Relaxed crystal structures

Y6FeSb2 (Pmm2), relaxed in r2SCAN+rVV10:
{"group": "Pmm2", "cell": {"a": 4.192, "b": 14.315, "c": 8.164}, "sites": [["Y", "1a", 0, 0, 0], ["Y", "1b", 0, 0.5, 0.4986], ["Y", "1c", 0.5, 0, 0.3588], ["Y", "1d", 0.5, 0.5, 0.8503], ["Y", "2g", 0, 0.2049, 0.3928], ["Y", "2g", 0, 0.2977, 0.8926], ["Y", "2h", 0.5, 0.1208, 0.715], ["Y", "2h", 0.5, 0.3832, 0.2134], ["Fe", "1a", 0, 0, 0.612], ["Fe", "1b", 0, 0.5, 0.0867], ["Sb", "2h", 0.5, 0.1679, 0.0975], ["Sb", "2h", 0.5, 0.3327, 0.5946]]}

ThScSb (I4/mmm), relaxed in r2SCAN+rVV10:
{"group": "I4/mmm", "cell": {"a": 4.395, "c": 16.885}, "sites": [["Th", "4e", 0, 0, 0.1777], ["Sc", "4c", 0, 0.5, 0], ["Sb", "4e", 0, 0, 0.3758]]}

CaThZr2Sb2 (Pmma), relaxed in r2SCAN+rVV10:
{"group": "Pmma", "cell": {"a": 6.165, "b": 6.187, "c": 8.43}, "sites": [["Th", "2e", 0.25, 0, 0.3548], ["Ca", "2f", 0.25, 0.5, 0.6466], ["Zr", "4g", 0, 0.2499, 0], ["Sb", "2e", 0.25, 0, 0.7503], ["Sb", "2f", 0.25, 0.5, 0.25]]}

ThSc2ZrSb2 (P2221), relaxed in r2SCAN+rVV10:
{"group": "P222_1", "cell": {"a": 6.067, "b": 8.271, "c": 6.057}, "sites": [["Th", "2c", 0, 0.3612, 0.25], ["Sc", "2d", 0.5, 0.6466, 0.25], ["Sc", "2a", 0.253, 0, 0], ["Zr", "2a", 0.7452, 0, 0], ["Sb", "2c", 0, 0.7466, 0.25], ["Sb", "2d", 0.5, 0.2662, 0.25]]}

Lu2ThZrSb2 (C2/m), relaxed in r2SCAN+rVV10:
{"group": "C2/m", "cell": {"a": 6.13, "b": 16.836, "c": 6.136, "beta": 91.62}, "sites": [["Th", "4g", 0, 0.1797, 0], ["Lu", "4h", 0, 0.3218, 0.5], ["Lu", "4i", 0.2681, 0, 0.2691], ["Zr", "4i", 0.2336, 0, 0.7621], ["Sb", "4g", 0, 0.371, 0], ["Sb", "4h", 0, 0.1336, 0.5]]}

CeTiSb (P4/nmm), relaxed in r2SCAN+rVV10:
{"group": "P4/nmm", "origin": 2, "cell": {"a": 4.252, "c": 8.348}, "sites": [["Ce", "2c", 0.25, 0.25, 0.3575], ["Ti", "2a", 0.75, 0.25, 0], ["Sb", "2c", 0.25, 0.25, 0.7694]]}

CeZrSb (P4/nmm), relaxed in r2SCAN+rVV10:
{"group": "P4/nmm", "origin": 2, "cell": {"a": 4.372, "c": 8.598}, "sites": [["Ce", "2c", 0.25, 0.25, 0.3567], ["Zr", "2a", 0.75, 0.25, 0], ["Sb", "2c", 0.25, 0.25, 0.7562]]}

Lu2ThZrSb2 (P2221), relaxed in r2SCAN+rVV10:
{"group": "P222_1", "cell": {"a": 6.135, "b": 8.419, "c": 6.128}, "sites": [["Th", "2c", 0, 0.3616, 0.25], ["Lu", "2d", 0.5, 0.6433, 0.25], ["Lu", "2a", 0.2531, 0, 0], ["Zr", "2a", 0.748, 0, 0], ["Sb", "2c", 0, 0.7427, 0.25], ["Sb", "2d", 0.5, 0.2661, 0.25]]}

CeZr2Sb (Cmcm), relaxed in r2SCAN+rVV10:
{"group": "Cmcm", "cell": {"a": 4.389, "b": 22.047, "c": 4.406}, "sites": [["Ce", "4c", 0, 0.8058, 0.25], ["Zr", "4c", 0, 0.0515, 0.25], ["Zr", "4c", 0, 0.4488, 0.25], ["Sb", "4c", 0, 0.6524, 0.25]]}

CeZr3Sb (P4/nmm), relaxed in r2SCAN+rVV10:
{"group": "P4/nmm", "origin": 2, "cell": {"a": 4.421, "c": 13.307}, "sites": [["Ce", "2c", 0.25, 0.25, 0.4103], ["Zr", "4f", 0.75, 0.25, 0.1714], ["Zr", "2c", 0.25, 0.25, -0.0005], ["Sb", "2c", 0.25, 0.25, 0.663]]}
